Relaxed structures from a DFT study of a free-standing (010) film of 6 cation layers cut from monoclinic (P21/c) HfO2; with 1 H2O taken up on each face per 26 Å² cell

They can include metastable forms, forms that only their symmetry keeps from distorting, and reference structures, such as a clean host or a free molecule. Many lattices were held, and may come from another functional. Learned potentials proposed many of the starting structures, and made any amorphous part.

A film (4 H, 12 Hf and 26 O atoms), relaxed in r2SCAN+rVV10:
42
Lattice="5.0868 0 0 0.8486 5.1799 0 0 0 30.8" pbc="T T F"
H 3.715 1.77 6.993
H 1.451 3.901 7.37
O 3.2 2.426 7.467
O 3.11 5.067 7.686
O 0.777 3.318 7.762
Hf 1.692 1.52 8.642
Hf 4.137 3.761 8.864
O 4.918 1.662 9.434
O 2.295 0.149 10.143
O 2.699 2.727 10.057
O 5.42 4.304 10.465
Hf 3.893 1.079 11.118
Hf 2.064 4.108 11.567
O 0.517 0.835 12.169
O 3.22 2.494 12.567
O 3.659 5.084 12.719
O 0.938 3.425 13.123
Hf 1.673 1.505 13.729
Hf 4.283 3.661 14.156
O 4.994 1.723 14.749
O 2.286 0.09 15.211
O 2.711 2.68 15.263
O 5.418 4.313 15.725
Hf 3.858 1.071 16.317
Hf 2.096 4.094 16.745
O 0.515 0.834 17.351
O 3.235 2.493 17.756
O 3.645 5.084 17.903
O 0.945 3.423 18.306
Hf 1.639 1.515 18.908
Hf 4.313 3.666 19.35
O 4.995 1.715 20.002
O 2.727 2.736 20.342
O 2.268 0.118 20.414
O 5.345 4.263 21.023
Hf 3.708 1.152 21.594
Hf 2.096 4.097 21.852
O 0.351 0.756 22.706
O 2.543 2.389 22.772
H 1.054 1.425 22.884
O 3.679 4.933 22.98
H 2.636 0.205 23.807

A film (4 H, 12 Hf and 26 O atoms), relaxed in r2SCAN+rVV10:
42
Lattice="5.0868 0 0 0.8486 5.1799 0 0 0 30.9" pbc="T T F"
H 3.72 1.793 7.02
H 1.456 3.925 7.398
O 3.204 2.45 7.493
O 3.114 5.09 7.711
O 0.782 3.342 7.791
Hf 1.697 1.542 8.668
Hf 4.142 3.784 8.89
O 4.922 1.683 9.458
O 2.704 2.749 10.083
O 2.299 0.171 10.167
O 5.424 4.326 10.492
Hf 3.898 1.101 11.143
Hf 2.068 4.131 11.592
O 0.523 0.861 12.192
O 3.225 2.517 12.593
O 3.665 5.107 12.742
O 0.945 3.451 13.151
Hf 1.68 1.528 13.754
Hf 4.285 3.684 14.178
O 5 1.746 14.771
O 2.293 0.112 15.231
O 2.718 2.702 15.289
O 5.422 4.337 15.747
Hf 3.87 1.09 16.339
Hf 2.094 4.119 16.768
O 0.527 0.857 17.375
O 3.241 2.512 17.78
O 3.653 5.104 17.919
O 0.955 3.439 18.329
Hf 1.664 1.538 18.942
Hf 4.289 3.667 19.348
O 5.005 1.724 19.991
O 2.278 0.123 20.432
O 2.753 2.738 20.423
O 5.377 4.306 20.955
Hf 3.839 1.101 21.61
Hf 2.078 4.21 21.872
O 0.399 0.763 22.656
O 2.474 2.393 22.886
H 1.662 1.807 22.956
O 3.754 4.866 22.969
H 3.678 5.16 23.88
